Relaxed surfaces of Ti3C2Au3 (P63/mmc)

Miller indices refer to the conventional cell with roughly a = 3.1 Å, c = 27.2 Å. A slab's termination, or an adsorbate's site, needn't be the most stable one. Unless it was free, the lattice is the bulk crystal's, which may come from another functional.

A (0001) slab (6 Au, 4 C and 6 Ti atoms), relaxed in r2SCAN with the first 12 atoms held:
16
Lattice="3.0815 0 0 -1.5407 2.6686 0 0 0 39.6297" pbc="T T F"
C 0 1.779 10.557
Ti 0 0 11.851
C 1.541 0.89 13.145
Ti 0 1.779 14.219
Au 0 0 16.351
Au 1.541 0.89 18.66
Au 0 0 20.969
Ti 0 1.779 23.102
C 1.541 0.89 24.176
Ti 0 0 25.47
C 0 1.779 26.764
Ti 1.541 0.89 27.838
Au 0 0 7.39
Ti 1.541 0.89 9.502
Au 0 0 29.96
Au 0 1.779 32.262

A (0001) slab with O added as an adsorbate (18 Au, 12 C, 1 O and 18 Ti atoms), relaxed in r2SCAN with the first 39 atoms held:
49
Lattice="0 5.3373 0 -4.6222 2.6686 0 0 0 39.6297" pbc="T T F"
Au -3.081 1.779 6.117
Au 0 1.779 6.117
Au -1.541 4.448 6.117
Au 0 0 8.42
Au -1.541 2.669 8.42
Au -3.081 5.337 8.42
Ti -1.541 0.89 10.542
Ti -3.081 3.558 10.542
Ti 0 3.558 10.542
C -3.081 1.779 11.616
C 0 1.779 11.616
C -1.541 4.448 11.616
Ti 0 0 12.91
Ti -1.541 2.669 12.91
Ti -3.081 5.337 12.91
C -1.541 0.89 14.204
C -3.081 3.558 14.204
C 0 3.558 14.204
Ti -3.081 1.779 15.278
Ti 0 1.779 15.278
Ti -1.541 4.448 15.278
Au 0 0 17.41
Au -1.541 2.669 17.41
Au -3.081 5.337 17.41
Au -1.541 0.89 19.719
Au -3.081 3.558 19.719
Au 0 3.558 19.719
Au 0 0 22.028
Au -1.541 2.669 22.028
Au -3.081 5.337 22.028
Ti -3.081 1.779 24.161
Ti 0 1.779 24.161
Ti -1.541 4.448 24.161
C -1.541 0.89 25.235
C -3.081 3.558 25.235
C 0 3.558 25.235
Ti 0 0 26.529
Ti -1.541 2.669 26.529
Ti -3.081 5.337 26.529
C -3.081 1.779 27.84
C 0 1.779 27.823
C -1.541 4.448 27.823
Ti -1.532 0.884 28.889
Ti -3.081 3.568 28.889
Ti -0.009 3.553 28.889
Au -0.107 0.062 31.021
Au -1.433 2.731 31.021
Au -3.081 5.213 31.021
O -3.081 1.779 32.095

A (0001) slab with O added as an adsorbate (18 Au, 12 C, 1 O and 18 Ti atoms), relaxed in r2SCAN with the first 42 atoms held:
49
Lattice="0 5.3373 0 -4.6222 2.6686 0 0 0 39.6297" pbc="T T F"
Au 0 0 6.14
Au -1.541 2.669 6.14
Au -3.081 5.337 6.14
Ti -1.541 0.89 8.252
Ti -3.081 3.558 8.252
Ti 0 3.558 8.252
C -3.081 1.779 9.307
C 0 1.779 9.307
C -1.541 4.448 9.307
Ti 0 0 10.601
Ti -1.541 2.669 10.601
Ti -3.081 5.337 10.601
C -1.541 0.89 11.895
C -3.081 3.558 11.895
C 0 3.558 11.895
Ti -3.081 1.779 12.969
Ti 0 1.779 12.969
Ti -1.541 4.448 12.969
Au 0 0 15.101
Au -1.541 2.669 15.101
Au -3.081 5.337 15.101
Au -1.541 0.89 17.41
Au -3.081 3.558 17.41
Au 0 3.558 17.41
Au 0 0 19.719
Au -1.541 2.669 19.719
Au -3.081 5.337 19.719
Ti -3.081 1.779 21.852
Ti 0 1.779 21.852
Ti -1.541 4.448 21.852
C -1.541 0.89 22.926
C -3.081 3.558 22.926
C 0 3.558 22.926
Ti 0 0 24.22
Ti -1.541 2.669 24.22
Ti -3.081 5.337 24.22
C -3.081 1.779 25.514
C 0 1.779 25.514
C -1.541 4.448 25.514
Ti -1.541 0.89 26.588
Ti -3.081 3.558 26.588
Ti 0 3.558 26.588
Au -0.008 0.005 28.716
Au -1.541 2.66 28.717
Au -3.074 5.342 28.717
Au -3.268 1.887 31.041
Au -1.542 4.237 31.04
Au -4.44 4.554 31.04
O -1.543 0.891 31.82
